Relaxed structures: I4/mcm V5Si3(110) on Fm-3m CaO(100)

3 cells of V5Si3(110) on 8 of CaO(100), with [1-1-3] along [001]; the film is strained by +2.6% and −3.7% in the plane and +0.4% along its normal. The learned potential PET-MAD placed the film on the substrate, for up to three pairs of terminations. DFT then relaxed up to 6 Å on each side of the interface, with the rest of the substrate held and the rest of the film rigid, and the same atoms of each slab alone.

The interface (64 Ca, 64 O, 36 Si and 60 V atoms), relaxed in r2SCAN+rVV10:
224
Lattice="6.7783 6.7783 0 -6.7783 6.7783 0 0 0 44.8" pbc="T T F"
O -0.001 3.386 6.804
Ca -1.694 5.081 6.774
Ca 1.696 5.081 6.774
O -3.39 6.775 6.804
O -0.001 6.775 6.804
O 3.389 6.775 6.804
Ca -5.083 8.47 6.774
Ca -1.694 8.47 6.774
Ca 1.696 8.47 6.774
Ca 5.085 8.47 6.774
O -3.39 10.165 6.804
O -0.001 10.165 6.804
O 3.389 10.165 6.804
Ca -1.694 11.859 6.774
Ca 1.696 11.859 6.774
O -0.001 13.554 6.804
O -1.695 1.694 9.149
O 1.694 1.694 9.149
Ca -3.388 3.388 9.139
Ca 0.001 3.388 9.139
O -5.085 5.084 9.149
O -1.695 5.084 9.149
O 1.694 5.084 9.149
O 5.083 5.084 9.149
Ca -6.778 6.777 9.139
Ca -3.389 6.777 9.139
Ca 0.001 6.777 9.139
Ca 3.39 6.777 9.139
O -1.695 8.473 9.149
O 1.694 8.473 9.149
Ca -3.388 10.166 9.139
Ca 0.001 10.166 9.139
O 0 0 11.531
Ca -1.695 1.695 11.531
Ca 1.695 1.695 11.531
O -3.389 3.389 11.531
O 0 3.389 11.531
O 3.389 3.389 11.531
Ca -5.084 5.084 11.531
Ca -1.695 5.084 11.531
Ca 1.695 5.084 11.531
Ca 5.084 5.084 11.531
O -3.389 6.778 11.531
O 0 6.778 11.531
O 3.389 6.778 11.531
Ca -1.695 8.473 11.531
Ca 1.695 8.473 11.531
O 0 10.168 11.531
Ca 0 0 13.928
O -1.695 1.695 13.928
O 1.695 1.695 13.928
Ca -3.389 3.389 13.928
Ca 0 3.389 13.928
Ca 3.389 3.389 13.928
O -5.084 5.084 13.928
O -1.695 5.084 13.928
O 1.695 5.084 13.928
O 5.084 5.084 13.928
Ca -3.389 6.778 13.928
Ca 0 6.778 13.928
Ca 3.389 6.778 13.928
O -1.695 8.473 13.928
O 1.695 8.473 13.928
Ca 0 10.168 13.928
O 0 0 16.324
Ca -1.695 1.695 16.324
Ca 1.695 1.695 16.324
O -3.389 3.389 16.324
O 0 3.389 16.324
O 3.389 3.389 16.324
Ca -5.084 5.084 16.324
Ca -1.695 5.084 16.324
Ca 1.695 5.084 16.324
Ca 5.084 5.084 16.324
O -3.389 6.778 16.324
O 0 6.778 16.324
O 3.389 6.778 16.324
Ca -1.695 8.473 16.324
Ca 1.695 8.473 16.324
O 0 10.168 16.324
Ca 0 0 18.721
O -1.695 1.695 18.721
O 1.695 1.695 18.721
Ca -3.389 3.389 18.721
Ca 0 3.389 18.721
Ca 3.389 3.389 18.721
O -5.084 5.084 18.721
O -1.695 5.084 18.721
O 1.695 5.084 18.721
O 5.084 5.084 18.721
Ca -3.389 6.778 18.721
Ca 0 6.778 18.721
Ca 3.389 6.778 18.721
O -1.695 8.473 18.721
O 1.695 8.473 18.721
Ca 0 10.168 18.721
O 0.001 3.408 21.021
Ca -5.027 8.46 21.033
Ca 5.028 8.46 21.033
Ca -1.718 5.045 21.119
Ca 1.719 5.045 21.119
Ca -5.067 5.127 21.144
Ca 5.069 5.127 21.144
O -3.313 6.748 21.124
O 3.315 6.749 21.124
Ca -1.69 8.476 21.136
Ca 1.692 8.476 21.137
O -3.32 10.194 21.127
O 3.321 10.194 21.127
O 0.001 13.54 21.07
O 0.001 6.765 21.151
O 0.001 10.183 21.154
O -4.966 8.446 23.186
O 4.97 8.446 23.187
Ca 0.002 3.221 23.297
Ca 0.001 0.222 23.447
Ca 0.002 6.643 23.478
Ca 0.002 10.288 23.477
Ca -3.357 6.828 23.624
Ca 3.36 6.828 23.624
Ca -3.396 10.098 23.645
Ca 3.399 10.098 23.645
O -1.648 4.862 23.666
O 1.652 4.862 23.666
O -5.104 5.289 23.682
O 5.107 5.288 23.682
O -1.625 8.475 23.707
O 1.628 8.475 23.707
V -1.381 4.422 25.709
V 1.387 4.423 25.709
V -5.302 5.673 25.685
V 5.307 5.673 25.684
V -1.4 8.487 25.724
V 1.405 8.487 25.724
Si 0.004 2.172 25.941
Si 0.003 6.441 26.121
Si 0.003 10.53 26.128
V -4.433 8.581 26.764
V 4.441 8.581 26.764
V -2.354 6.321 26.888
V 2.361 6.32 26.887
V -2.377 10.767 26.856
V 2.383 10.767 26.856
V 0.004 0.666 27.977
Si -4.585 6.291 28.049
Si 4.592 6.292 28.049
Si -2.202 4.041 28.083
Si 2.209 4.04 28.083
Si -2.24 8.541 28.094
Si 2.248 8.54 28.093
V 0.003 2.937 28.213
V 0.004 5.192 28.212
V 0.003 11.906 28.179
V 0.004 7.433 28.294
V 0.004 9.635 28.307
V -2.371 6.285 29.442
V 2.378 6.283 29.442
V -4.396 8.549 29.384
V 4.404 8.551 29.384
V -2.364 10.813 29.45
V 2.371 10.811 29.45
Si 0.004 1.711 30.32
V -1.385 4.009 30.445
V 1.392 4.01 30.445
V -5.383 6.279 30.428
Si 0.004 6.265 30.415
V 5.39 6.279 30.428
Si 0.004 10.836 30.404
V -1.385 8.545 30.46
V 1.393 8.546 30.46
Si -3.386 5.155 31.422
Si 3.394 5.155 31.428
Si -3.384 7.414 31.428
Si 3.393 7.414 31.422
Si -3.386 9.674 31.422
Si 3.394 9.674 31.428
V -1.375 1.762 32.414
V 1.383 1.764 32.413
V -1.375 6.28 32.414
V 1.383 6.282 32.413
V -1.375 10.799 32.414
V 1.383 10.801 32.413
Si 0.004 4.021 32.522
Si 0.004 8.54 32.522
Si 0.004 13.059 32.522
V -2.357 4.026 33.391
V 2.364 4.023 33.388
V -4.415 6.282 33.388
V 4.422 6.286 33.391
V -2.357 8.545 33.391
V 2.364 8.542 33.388
Si -2.268 6.285 34.725
Si 2.272 6.283 34.724
Si -4.507 8.542 34.724
Si 4.51 8.544 34.725
Si -2.268 10.804 34.725
Si 2.272 10.802 34.724
V 0.001 0.638 34.753
V 0.001 2.891 34.755
V 0.001 5.157 34.753
V 0.001 7.41 34.755
V 0.001 9.676 34.753
V 0.001 11.929 34.755
V -2.359 4.027 36.059
V 2.364 4.026 36.06
V -4.414 6.285 36.06
V 4.419 6.286 36.059
V -2.359 8.546 36.059
V 2.364 8.544 36.06
V -1.365 1.766 37.008
V 1.371 1.766 37.007
V -1.365 6.285 37.008
V 1.371 6.285 37.007
V -1.365 10.804 37.008
V 1.371 10.804 37.007
Si 0.002 4.026 37.055
Si 0.002 8.545 37.055
Si 0.002 13.064 37.055
Si -3.39 5.157 38.057
Si 3.394 5.157 38.062
Si -3.384 7.417 38.062
Si 3.388 7.417 38.057
Si -3.39 9.676 38.057
Si 3.394 9.676 38.062

The strained slab of I4/mcm V5Si3(110) alone (36 Si and 60 V atoms), relaxed in r2SCAN+rVV10:
96
Lattice="6.7783 6.7783 0 -6.7783 6.7783 0 0 0 25.6" pbc="T T F"
Si 0.01 1.761 6.67
Si 0.01 6.28 6.67
Si 0.01 10.799 6.67
V -1.267 4.021 6.795
V 1.286 4.021 6.795
V -5.492 6.28 6.795
V 5.512 6.281 6.795
V -1.267 8.54 6.795
V 1.286 8.54 6.795
V -2.303 6.282 7.765
V 2.323 6.279 7.764
V -4.456 8.538 7.764
V 4.475 8.541 7.765
V -2.303 10.8 7.765
V 2.323 10.798 7.764
V 0.01 0.637 9.005
V 0.009 2.886 9.004
Si -2.226 4.022 9.007
Si 2.245 4.019 9.007
V 0.01 5.156 9.005
Si -4.533 6.279 9.007
Si 4.552 6.282 9.007
V 0.009 7.405 9.004
Si -2.226 8.541 9.007
Si 2.245 8.538 9.007
V 0.01 9.675 9.005
V 0.009 11.924 9.004
V -2.352 6.282 10.313
V 2.372 6.279 10.313
V -4.407 8.539 10.313
V 4.426 8.541 10.313
V -2.352 10.8 10.313
V 2.372 10.798 10.313
Si 0.01 1.762 11.22
Si 0.01 6.281 11.22
Si 0.01 10.8 11.22
V -1.369 4.021 11.338
V 1.389 4.022 11.338
V -5.389 6.281 11.338
V 5.409 6.281 11.338
V -1.369 8.54 11.338
V 1.389 8.541 11.338
Si -3.38 5.151 12.3
Si 3.4 5.151 12.305
Si -3.378 7.411 12.305
Si 3.399 7.411 12.3
Si -3.38 9.67 12.3
Si 3.4 9.67 12.305
V -1.369 1.758 13.292
V 1.389 1.76 13.29
V -1.368 6.277 13.292
V 1.389 6.279 13.29
V -1.369 10.796 13.292
V 1.389 10.798 13.29
Si 0.01 4.018 13.399
Si 0.01 8.537 13.399
Si 0.01 13.056 13.399
V -2.351 4.023 14.268
V 2.37 4.02 14.266
V -4.409 6.279 14.266
V 4.428 6.282 14.268
V -2.351 8.542 14.268
V 2.37 8.539 14.266
V 0.007 0.634 15.631
V 0.007 2.888 15.633
V 0.007 5.153 15.631
Si -2.262 6.281 15.602
Si 2.278 6.28 15.602
V 0.007 7.407 15.633
Si -4.501 8.539 15.602
Si 4.516 8.541 15.602
V 0.007 9.672 15.631
Si -2.262 10.8 15.602
Si 2.278 10.799 15.602
V 0.007 11.926 15.633
V -2.353 4.023 16.936
V 2.37 4.022 16.938
V -4.408 6.282 16.938
V 4.425 6.283 16.936
V -2.353 8.542 16.936
V 2.37 8.541 16.938
V -1.359 1.763 17.885
V 1.377 1.763 17.884
Si 0.008 4.022 17.932
V -1.359 6.282 17.885
V 1.377 6.282 17.884
Si 0.008 8.541 17.932
V -1.359 10.801 17.885
V 1.377 10.801 17.884
Si 0.008 13.06 17.932
Si -3.384 5.154 18.935
Si 3.4 5.154 18.939
Si -3.378 7.413 18.939
Si 3.394 7.413 18.935
Si -3.384 9.673 18.935
Si 3.4 9.673 18.939

The interface (64 Ca, 64 O, 36 Si and 60 V atoms), relaxed in r2SCAN+rVV10:
224
Lattice="6.7783 6.7783 0 -6.7783 6.7783 0 0 0 44.8" pbc="T T F"
Ca -1.694 5.081 6.524
Ca 1.696 5.081 6.524
Ca -5.083 8.47 6.524
Ca -1.694 8.47 6.524
Ca 1.696 8.47 6.524
Ca 5.085 8.47 6.524
Ca -1.694 11.859 6.524
Ca 1.696 11.859 6.524
O -0.001 3.386 6.555
O -3.39 6.775 6.555
O -0.001 6.775 6.555
O 3.389 6.775 6.555
O -3.39 10.165 6.555
O -0.001 10.165 6.555
O 3.389 10.165 6.555
O -0.001 13.554 6.555
O -1.695 1.694 8.9
O 1.694 1.694 8.9
Ca -3.388 3.388 8.89
Ca 0.001 3.388 8.89
O -5.085 5.084 8.9
O -1.695 5.084 8.9
O 1.694 5.084 8.9
O 5.083 5.084 8.9
Ca -6.778 6.777 8.89
Ca -3.389 6.777 8.89
Ca 0.001 6.777 8.89
Ca 3.39 6.777 8.89
O -1.695 8.473 8.9
O 1.694 8.473 8.9
Ca -3.388 10.166 8.89
Ca 0.001 10.166 8.89
O 0 0 11.282
Ca -1.695 1.695 11.282
Ca 1.695 1.695 11.282
O -3.389 3.389 11.282
O 0 3.389 11.282
O 3.389 3.389 11.282
Ca -5.084 5.084 11.282
Ca -1.695 5.084 11.282
Ca 1.695 5.084 11.282
Ca 5.084 5.084 11.282
O -3.389 6.778 11.282
O 0 6.778 11.282
O 3.389 6.778 11.282
Ca -1.695 8.473 11.282
Ca 1.695 8.473 11.282
O 0 10.168 11.282
Ca 0 0 13.679
O -1.695 1.695 13.679
O 1.695 1.695 13.679
Ca -3.389 3.389 13.679
Ca 0 3.389 13.679
Ca 3.389 3.389 13.679
O -5.084 5.084 13.679
O -1.695 5.084 13.679
O 1.695 5.084 13.679
O 5.084 5.084 13.679
Ca -3.389 6.778 13.679
Ca 0 6.778 13.679
Ca 3.389 6.778 13.679
O -1.695 8.473 13.679
O 1.695 8.473 13.679
Ca 0 10.168 13.679
O 0 0 16.075
Ca -1.695 1.695 16.075
Ca 1.695 1.695 16.075
O -3.389 3.389 16.075
O 0 3.389 16.075
O 3.389 3.389 16.075
Ca -5.084 5.084 16.075
Ca -1.695 5.084 16.075
Ca 1.695 5.084 16.075
Ca 5.084 5.084 16.075
O -3.389 6.778 16.075
O 0 6.778 16.075
O 3.389 6.778 16.075
Ca -1.695 8.473 16.075
Ca 1.695 8.473 16.075
O 0 10.168 16.075
Ca 0 0 18.472
O -1.695 1.695 18.472
O 1.695 1.695 18.472
Ca -3.389 3.389 18.472
Ca 0 3.389 18.472
Ca 3.389 3.389 18.472
O -5.084 5.084 18.472
O -1.695 5.084 18.472
O 1.695 5.084 18.472
O 5.084 5.084 18.472
Ca -3.389 6.778 18.472
Ca 0 6.778 18.472
Ca 3.389 6.778 18.472
O -1.695 8.473 18.472
O 1.695 8.473 18.472
Ca 0 10.168 18.472
O 0.02 3.366 20.849
Ca -1.688 5.068 20.787
Ca 1.712 5.076 20.835
O 0.027 6.792 20.838
Ca -1.673 8.49 20.809
Ca -1.708 1.707 20.851
Ca 1.685 1.693 20.86
Ca -5.098 5.098 20.89
O -6.768 6.777 20.905
O -3.422 6.777 20.855
O 3.382 6.8 20.874
Ca 1.695 8.476 20.872
O -3.395 10.143 20.854
O 0.046 10.188 20.913
O 3.334 10.181 20.909
Ca -1.697 11.858 20.854
O -1.678 5.071 22.992
O -1.663 8.486 23.019
O -1.726 1.742 23.103
O 1.737 5.056 23.084
O 5.068 5.067 23.146
Ca -0.031 6.663 23.213
Ca -3.166 6.806 23.201
Ca -3.245 3.431 23.335
Ca -0.013 3.497 23.286
Ca 3.399 6.703 23.316
Ca 6.544 6.833 23.317
Ca -3.348 10.18 23.271
O -5.098 8.446 23.375
O 1.661 8.438 23.446
Ca -0.149 10.123 23.399
O -5.086 5.213 23.505
Si -5.093 8.267 25.124
Si -5.072 5.62 25.203
Si 1.585 8.239 25.203
Si -1.766 4.792 26.169
Si -1.832 9.321 26.212
V -0.455 2.513 26.311
V 3.677 4.791 26.324
V -3.176 7.036 26.306
V -0.462 7.105 26.329
Si 4.912 7.074 26.274
V -0.61 11.596 26.349
V 3.608 9.313 26.356
V -6.253 7.044 27.006
V 2.56 7.013 27.13
V -4.202 9.35 27.136
V 0.588 9.444 27.082
V -4.169 4.701 27.254
V 0.535 4.817 27.324
Si 0.467 2.522 28.532
V -1.822 3.655 28.527
Si 2.743 4.792 28.539
V -1.808 5.943 28.508
V 4.959 5.929 28.54
Si -4.147 7.058 28.507
Si 0.457 7.118 28.535
V -1.857 8.171 28.52
V 4.986 8.208 28.541
V -1.798 10.443 28.528
Si 0.438 11.625 28.543
Si 2.675 9.242 28.554
V 0.544 4.812 29.839
V -4.18 4.796 29.865
V 2.599 7.042 29.863
V -6.245 7.067 29.864
V -4.178 9.324 29.858
V 0.528 9.332 29.868
Si -1.819 4.807 30.74
Si -1.827 9.316 30.744
V -0.439 2.538 30.846
V -3.216 7.059 30.831
V -0.435 7.074 30.846
Si 4.953 7.061 30.751
V -0.437 11.582 30.848
V 3.572 4.799 30.858
V 3.573 9.316 30.854
Si 1.567 3.673 31.825
Si -5.211 5.932 31.825
Si 1.566 5.932 31.82
Si -5.213 8.192 31.82
Si 1.567 8.192 31.825
Si 1.566 10.451 31.82
V -3.201 4.799 32.812
V -0.444 4.801 32.81
V 3.577 7.058 32.812
V 6.334 7.06 32.81
V -3.201 9.318 32.812
V -0.444 9.319 32.81
Si -1.824 2.538 32.922
Si -1.824 7.057 32.922
Si -1.824 11.576 32.922
V 0.544 2.552 33.798
V 2.587 4.793 33.8
V -4.192 7.052 33.8
V 0.544 7.071 33.798
V 2.587 9.311 33.8
V 0.544 11.589 33.798
Si -4.075 4.765 35.12
Si 0.423 4.837 35.119
Si 2.703 7.024 35.12
Si -6.355 7.097 35.119
Si -4.075 9.284 35.12
Si 0.423 9.356 35.119
V -1.807 3.672 35.159
V -1.847 5.929 35.163
V 4.971 5.932 35.159
V -1.807 8.191 35.159
V 4.932 8.188 35.163
V -1.847 10.448 35.163
V 0.541 2.589 36.41
V 2.59 4.758 36.407
V -4.189 7.017 36.407
V 0.541 7.108 36.41
V 2.59 9.276 36.407
V 0.541 11.627 36.41
Si -1.825 2.546 37.442
V -3.217 4.784 37.407
V -0.433 4.822 37.406
V 3.562 7.043 37.407
Si -1.825 7.065 37.442
V 6.346 7.082 37.406
V -3.217 9.303 37.407
V -0.433 9.341 37.406
Si -1.825 11.584 37.442
Si 1.563 5.932 38.334
Si -5.215 8.191 38.334
Si 1.563 10.451 38.334

The strained slab of I4/mcm V5Si3(110) alone (36 Si and 60 V atoms), relaxed in r2SCAN+rVV10:
96
Lattice="6.7783 6.7783 0 -6.7783 6.7783 0 0 0 26.88" pbc="T T F"
Si -5.244 5.921 6.892
Si -5.211 8.278 6.93
Si 1.602 8.128 6.995
Si -1.814 4.812 7.822
V -0.429 2.589 7.912
V 3.625 4.834 7.925
V -3.213 7.068 7.928
V -0.424 7.07 7.898
Si 4.96 7.085 7.911
Si -1.811 9.327 7.87
V 3.581 9.318 7.905
V -0.457 11.583 7.906
V -4.206 4.745 8.826
V 2.607 2.612 8.876
V 2.627 7.012 8.93
V -6.275 7.086 8.897
V 0.545 9.374 8.87
V 0.516 4.823 8.965
V -1.833 5.947 10.144
Si 0.429 2.556 10.182
V -1.827 3.676 10.151
Si 2.75 4.805 10.188
V 4.973 5.942 10.199
Si -4.1 7.063 10.171
Si 0.413 7.091 10.177
V -1.845 8.193 10.164
V 4.972 8.208 10.204
Si 2.716 9.3 10.175
V -1.799 10.464 10.179
Si 0.437 11.61 10.177
V -4.184 4.805 11.494
V 0.536 4.817 11.475
V -6.243 7.074 11.505
V 2.602 7.067 11.491
V -4.178 9.338 11.49
V 0.538 9.318 11.488
Si -1.823 4.815 12.378
Si 4.956 7.073 12.408
Si -1.823 9.321 12.391
V -0.441 2.562 12.505
V 3.577 4.802 12.511
V -3.211 7.059 12.487
V -0.438 7.075 12.501
V 3.569 9.335 12.497
V -0.438 11.587 12.498
Si 1.568 3.681 13.471
Si -5.211 5.941 13.471
Si 1.567 5.941 13.465
Si -5.212 8.2 13.465
Si 1.568 8.2 13.471
Si 1.566 10.46 13.465
V -3.201 4.807 14.457
V -0.444 4.809 14.456
V 3.578 7.067 14.457
V 6.335 7.069 14.456
V -3.201 9.326 14.457
V -0.444 9.328 14.456
Si -1.823 2.546 14.568
Si -1.823 7.065 14.568
Si -1.823 11.584 14.568
V 0.545 2.56 15.444
V 2.587 4.801 15.445
V -4.191 7.06 15.445
V 0.545 7.079 15.444
V 2.587 9.32 15.445
V 0.545 11.598 15.444
V -1.806 3.681 16.804
Si -4.074 4.773 16.766
Si 0.424 4.846 16.765
V -1.846 5.937 16.809
V 4.972 5.94 16.804
Si 2.704 7.032 16.766
Si -6.354 7.105 16.765
V -1.806 8.2 16.804
V 4.932 8.197 16.809
Si -4.074 9.292 16.766
Si 0.424 9.364 16.765
V -1.846 10.456 16.809
V 0.542 2.597 18.056
V 2.59 4.766 18.053
V -4.188 7.025 18.053
V 0.542 7.116 18.056
V 2.59 9.285 18.053
V 0.542 11.635 18.056
Si -1.824 2.554 19.088
V -3.216 4.792 19.053
V -0.432 4.831 19.051
Si -1.824 7.073 19.088
V 3.562 7.052 19.053
V 6.346 7.09 19.051
V -3.216 9.311 19.053
V -0.432 9.35 19.051
Si -1.824 11.592 19.088
Si 1.564 5.94 19.98
Si -5.215 8.2 19.98
Si 1.564 10.459 19.98

The interface (64 Ca, 64 O, 36 Si and 60 V atoms), relaxed in r2SCAN+rVV10:
224
Lattice="6.7783 6.7783 0 -6.7783 6.7783 0 0 0 44.8" pbc="T T F"
Ca -1.694 5.081 6.831
Ca 1.696 5.081 6.831
Ca -5.083 8.47 6.831
Ca -1.694 8.47 6.831
Ca 1.696 8.47 6.831
Ca 5.085 8.47 6.831
Ca -1.694 11.859 6.831
Ca 1.696 11.859 6.831
O -0.001 3.386 6.862
O -3.39 6.775 6.862
O -0.001 6.775 6.862
O 3.389 6.775 6.862
O -3.39 10.165 6.862
O -0.001 10.165 6.862
O 3.389 10.165 6.862
O -0.001 13.554 6.862
O -1.695 1.694 9.207
O 1.694 1.694 9.207
Ca -3.388 3.388 9.197
Ca 0.001 3.388 9.197
O -5.085 5.084 9.207
O -1.695 5.084 9.207
O 1.694 5.084 9.207
O 5.083 5.084 9.207
Ca -6.778 6.777 9.197
Ca -3.389 6.777 9.197
Ca 0.001 6.777 9.197
Ca 3.39 6.777 9.197
O -1.695 8.473 9.207
O 1.694 8.473 9.207
Ca -3.388 10.166 9.197
Ca 0.001 10.166 9.197
O 0 0 11.588
Ca -1.695 1.695 11.588
Ca 1.695 1.695 11.588
O -3.389 3.389 11.588
O 0 3.389 11.588
O 3.389 3.389 11.588
Ca -5.084 5.084 11.588
Ca -1.695 5.084 11.588
Ca 1.695 5.084 11.588
Ca 5.084 5.084 11.588
O -3.389 6.778 11.588
O 0 6.778 11.588
O 3.389 6.778 11.588
Ca -1.695 8.473 11.588
Ca 1.695 8.473 11.588
O 0 10.168 11.588
Ca 0 0 13.985
O -1.695 1.695 13.985
O 1.695 1.695 13.985
Ca -3.389 3.389 13.985
Ca 0 3.389 13.985
Ca 3.389 3.389 13.985
O -5.084 5.084 13.985
O -1.695 5.084 13.985
O 1.695 5.084 13.985
O 5.084 5.084 13.985
Ca -3.389 6.778 13.985
Ca 0 6.778 13.985
Ca 3.389 6.778 13.985
O -1.695 8.473 13.985
O 1.695 8.473 13.985
Ca 0 10.168 13.985
O 0 0 16.381
Ca -1.695 1.695 16.381
Ca 1.695 1.695 16.381
O -3.389 3.389 16.381
O 0 3.389 16.381
O 3.389 3.389 16.381
Ca -5.084 5.084 16.381
Ca -1.695 5.084 16.381
Ca 1.695 5.084 16.381
Ca 5.084 5.084 16.381
O -3.389 6.778 16.381
O 0 6.778 16.381
O 3.389 6.778 16.381
Ca -1.695 8.473 16.381
Ca 1.695 8.473 16.381
O 0 10.168 16.381
Ca 0 0 18.778
O -1.695 1.695 18.778
O 1.695 1.695 18.778
Ca -3.389 3.389 18.778
Ca 0 3.389 18.778
Ca 3.389 3.389 18.778
O -5.084 5.084 18.778
O -1.695 5.084 18.778
O 1.695 5.084 18.778
O 5.084 5.084 18.778
Ca -3.389 6.778 18.778
Ca 0 6.778 18.778
Ca 3.389 6.778 18.778
O -1.695 8.473 18.778
O 1.695 8.473 18.778
Ca 0 10.168 18.778
Ca -1.695 1.697 21.136
Ca -1.696 5.054 21.095
O -3.402 6.779 21.14
O 0.011 6.779 21.14
Ca -1.696 8.504 21.095
Ca -1.695 11.86 21.136
O 0.05 3.383 21.203
O 3.338 3.396 21.203
Ca -5.087 5.096 21.194
Ca 1.697 5.096 21.194
O -6.762 6.779 21.19
O 3.372 6.779 21.19
Ca -5.087 8.461 21.194
Ca 1.697 8.461 21.194
O 0.05 10.175 21.203
O 3.338 10.161 21.203
O -1.696 5.035 23.301
O -1.696 8.522 23.301
O -1.696 1.721 23.361
O -1.696 11.836 23.361
Ca -3.192 6.779 23.496
Ca -0.2 6.779 23.495
Ca -0.134 3.407 23.649
Ca 3.558 6.779 23.632
Ca 6.607 6.779 23.63
Ca -0.134 10.151 23.65
Ca -3.257 3.407 23.652
O -5.028 5.271 23.73
O 1.637 5.272 23.729
O -5.028 8.287 23.729
O 1.636 8.286 23.729
Ca -3.257 10.151 23.652
Si -4.995 5.579 25.524
Si 1.599 5.578 25.524
Si -4.996 7.98 25.524
Si 1.6 7.98 25.524
Si 1.688 3.39 26.06
Si 1.689 10.168 26.06
Si -1.699 4.509 26.706
Si 5.079 6.779 26.692
Si -1.699 9.049 26.706
V -0.365 2.214 26.813
V 3.743 4.565 26.814
V -3.063 6.779 26.786
V -0.335 6.779 26.785
V 3.743 8.993 26.814
V -0.364 11.344 26.813
V -6.095 6.779 27.559
V 2.695 6.779 27.558
V -4.011 4.585 27.774
V 0.612 4.584 27.775
V -4.011 8.975 27.774
V 0.612 8.974 27.775
V -1.701 5.652 29.047
V 5.079 5.65 29.026
V -1.7 7.907 29.049
V 5.078 7.909 29.025
Si 0.563 2.246 29.059
V -1.699 3.382 29.056
Si 2.816 4.534 29.059
Si -3.974 6.78 29.059
Si 0.573 6.779 29.059
Si 2.816 9.027 29.059
V -1.7 10.178 29.055
Si 0.563 11.311 29.059
V -4.061 4.525 30.388
V 0.661 4.522 30.388
V -6.117 6.778 30.386
V 2.716 6.781 30.385
V -4.061 9.036 30.388
V 0.661 9.034 30.388
Si -1.7 4.523 31.263
Si 5.078 6.782 31.263
Si -1.7 9.042 31.263
V -0.321 2.26 31.371
V 3.7 4.521 31.37
V -3.079 6.78 31.37
V -0.321 6.779 31.371
V 3.7 9.04 31.37
V -0.321 11.298 31.371
Si 1.691 3.39 32.361
Si -5.088 5.65 32.361
Si 1.689 5.65 32.356
Si -5.089 7.909 32.356
Si 1.691 7.909 32.361
Si 1.689 10.169 32.356
V -3.071 4.518 33.324
V -0.327 4.516 33.324
V 3.707 6.778 33.324
V 6.451 6.776 33.324
V -3.071 9.037 33.324
V -0.327 9.035 33.324
Si -1.7 2.256 33.453
Si -1.7 6.775 33.453
Si -1.7 11.294 33.453
V 0.668 2.257 34.333
V 2.71 4.522 34.333
V -4.069 6.781 34.333
V 0.668 6.776 34.333
V 2.71 9.041 34.333
V 0.668 11.294 34.333
Si -3.95 4.52 35.641
Si 0.547 4.514 35.642
Si -6.231 6.774 35.642
Si 2.828 6.78 35.641
Si -3.95 9.039 35.641
Si 0.547 9.033 35.642
V -1.703 3.392 35.689
V -1.701 5.642 35.691
V 5.075 5.651 35.689
V -1.703 7.91 35.689
V 5.077 7.902 35.691
V -1.701 10.161 35.691
V 0.631 2.256 36.911
V 2.747 4.52 36.909
V -4.031 6.779 36.909
V 0.631 6.774 36.911
V 2.747 9.039 36.909
V 0.631 11.293 36.911
V -3.027 4.519 37.861
V -0.373 4.52 37.863
V 3.751 6.779 37.861
V 6.405 6.78 37.863
V -3.027 9.038 37.861
V -0.373 9.039 37.863
Si -1.699 2.259 38
Si -1.699 6.778 38
Si -1.699 11.297 38

The strained slab of I4/mcm V5Si3(110) alone (36 Si and 60 V atoms), relaxed in r2SCAN+rVV10:
96
Lattice="6.7783 6.7783 0 -6.7783 6.7783 0 0 0 25.6" pbc="T T F"
Si 1.685 3.392 6.652
Si -5.093 5.651 6.652
Si 1.686 5.652 6.653
Si -5.093 7.911 6.653
Si 1.686 7.911 6.652
Si 1.686 10.17 6.653
V -0.365 2.262 7.748
Si -1.704 4.521 7.659
V 3.737 4.522 7.747
V -3.042 6.781 7.747
V -0.365 6.781 7.748
Si 5.075 6.781 7.659
Si -1.704 9.04 7.659
V 3.737 9.041 7.747
V -0.365 11.3 7.748
V -4.029 4.522 8.632
V 0.622 4.521 8.632
V -6.157 6.781 8.632
V 2.75 6.781 8.632
V -4.029 9.041 8.632
V 0.622 9.04 8.632
Si 0.573 2.261 9.994
V -1.703 3.381 9.987
Si 2.798 4.522 9.994
V 5.075 5.64 9.987
V -1.704 5.663 9.986
Si -3.98 6.782 9.994
Si 0.573 6.78 9.994
V -1.703 7.9 9.987
V 5.075 7.923 9.986
Si 2.798 9.041 9.994
V -1.704 10.182 9.986
Si 0.573 11.299 9.994
V -4.065 4.523 11.335
V 0.659 4.52 11.336
V -6.12 6.779 11.336
V 2.713 6.782 11.335
V -4.065 9.042 11.335
V 0.659 9.039 11.336
Si -1.704 4.524 12.203
Si 5.075 6.784 12.203
Si -1.704 9.043 12.203
V -0.324 2.261 12.311
V 3.696 4.522 12.309
V -3.082 6.782 12.309
V -0.324 6.78 12.311
V 3.697 9.041 12.309
V -0.324 11.299 12.311
Si 1.687 3.392 13.301
Si -5.091 5.651 13.301
Si 1.686 5.651 13.296
Si -5.092 7.911 13.296
Si 1.687 7.911 13.301
Si 1.686 10.17 13.296
V -3.074 4.519 14.264
V -0.33 4.518 14.264
V 3.704 6.779 14.264
V 6.448 6.777 14.264
V -3.074 9.038 14.264
V -0.33 9.037 14.264
Si -1.703 2.257 14.393
Si -1.703 6.776 14.393
Si -1.703 11.295 14.393
V 0.665 2.258 15.272
V 2.706 4.523 15.273
V -4.072 6.782 15.273
V 0.665 6.777 15.272
V 2.706 9.042 15.273
V 0.665 11.296 15.272
V -1.706 3.393 16.629
Si -3.954 4.522 16.581
Si 0.544 4.516 16.581
V -1.704 5.644 16.631
V 5.072 5.652 16.629
Si -6.234 6.775 16.581
Si 2.825 6.781 16.581
V -1.706 7.912 16.629
V 5.074 7.903 16.631
Si -3.954 9.041 16.581
Si 0.544 9.034 16.581
V -1.705 10.163 16.631
V 2.744 4.521 17.849
V -4.034 6.781 17.849
V 2.744 9.04 17.849
V 0.628 2.257 17.851
V 0.628 6.776 17.851
V 0.628 11.295 17.851
V -3.031 4.521 18.801
V -0.377 4.522 18.802
V 3.748 6.78 18.801
V 6.402 6.781 18.802
V -3.031 9.039 18.801
V -0.377 9.04 18.802
Si -1.703 2.261 18.939
Si -1.703 6.78 18.939
Si -1.703 11.299 18.939
